Relaxed point defects in CaSc4Al6O16 (C2/m)

Each is one defect in a periodic cell, named by the atoms that it adds and removes. Nearby atoms may have rearranged, and its site needn't be the most stable one. Unless it was free, the lattice is the bulk crystal's, which may come from another functional.

One O vacancy (Al24Ca4O63Sc16), relaxed in r2SCAN:
107
Lattice="-7.0272 -6.1056 4.9727 7.0272 -6.1056 -4.9727 20.5613 0 0.0109" pbc="T T T"
Ca 7.02 -6.106 -4.953
Ca 17.311 -6.106 -4.951
Al 13.998 -6.106 -4.211
Al 24.328 -6.106 -4.166
O 9.93 -6.106 -3.934
O 20.221 -6.106 -3.93
O 13.066 -7.463 -3.576
O 23.388 -7.471 -3.567
O 13.066 -4.749 -3.576
O 23.388 -4.741 -3.567
O 15.58 -6.106 -3.492
O 5.347 -6.106 -3.398
Al 9.426 -7.692 -3.138
Al 19.714 -7.698 -3.149
Al 9.426 -4.52 -3.138
Al 19.714 -4.513 -3.149
Sc 6.077 -7.935 -2.489
Sc 16.362 -7.869 -2.475
Sc 6.077 -4.276 -2.489
Sc 16.362 -4.342 -2.475
Al 2.736 -7.697 -1.802
Al 12.999 -7.698 -1.797
Al 2.736 -4.515 -1.802
Al 12.999 -4.514 -1.797
O 9.332 -7.453 -1.369
O 19.652 -7.464 -1.369
O 17.138 -6.106 -1.448
O 9.332 -4.758 -1.369
O 19.652 -4.747 -1.369
O 6.759 -9.414 -1.251
O 6.759 -2.798 -1.251
O 9.527 -10.399 -1.236
O 19.82 -10.388 -1.227
O 17.054 -9.388 -1.244
O 11.896 -8.923 -1.246
O 22.202 -8.931 -1.248
O 4.405 -7.918 -1.232
O 14.668 -7.928 -1.236
O 4.405 -4.294 -1.232
O 14.668 -4.284 -1.236
O 11.896 -3.288 -1.246
O 22.202 -3.28 -1.248
O 17.054 -2.824 -1.244
O 9.527 -1.812 -1.236
O 19.82 -1.823 -1.227
O 2.222 -6.106 -1.028
O 12.502 -6.106 -1.012
Al 8.24 -6.106 -0.846
Al 18.721 -6.106 -0.733
Sc 5.126 -9.52 0.026
Sc 15.421 -9.518 0.013
Sc 0.01 -8.792 -0.008
Sc 10.245 -8.774 0.005
Ca 5.168 -6.106 0.015
Ca 15.399 -6.106 0.002
Sc 0.01 -3.419 -0.008
Sc 10.245 -3.438 0.005
Sc 5.126 -2.691 0.026
Sc 15.421 -2.694 0.013
Al 1.844 -6.106 0.752
Al 12.1 -6.106 0.764
O 7.999 -6.106 1.02
O 18.342 -6.106 1.049
O 0.734 -10.385 1.254
O 11.02 -10.389 1.264
O 3.492 -9.39 1.278
O 13.792 -9.391 1.281
O -1.639 -8.911 1.26
O 8.633 -8.935 1.28
O 5.871 -7.935 1.268
O 16.16 -7.914 1.263
O 5.871 -4.277 1.268
O 16.16 -4.298 1.263
O -1.639 -3.3 1.26
O 8.633 -3.276 1.28
O 3.492 -2.821 1.278
O 13.792 -2.82 1.281
O 0.734 -1.827 1.254
O 11.02 -1.822 1.264
O 0.912 -7.463 1.387
O 11.18 -7.467 1.407
O 0.912 -4.748 1.387
O 11.18 -4.745 1.407
O 3.431 -6.106 1.46
O 13.686 -6.106 1.484
Al 7.543 -7.691 1.818
Al 17.823 -7.684 1.832
Al 7.543 -4.52 1.818
Al 17.823 -4.527 1.832
Sc 4.189 -7.869 2.506
Sc 14.473 -7.862 2.499
Sc 4.189 -4.342 2.506
Sc 14.473 -4.35 2.499
Al 0.839 -7.685 3.168
Al 11.125 -7.699 3.183
Al 0.839 -4.526 3.168
Al 11.125 -4.512 3.183
O 4.972 -6.106 3.518
O 15.244 -6.106 3.529
O -2.808 -7.466 3.6
O 7.484 -7.467 3.603
O -2.808 -4.745 3.6
O 7.484 -4.745 3.603
O 0.326 -6.106 3.953
O 10.666 -6.106 4.004
Al -3.735 -6.106 4.237
Al 6.556 -6.106 4.236
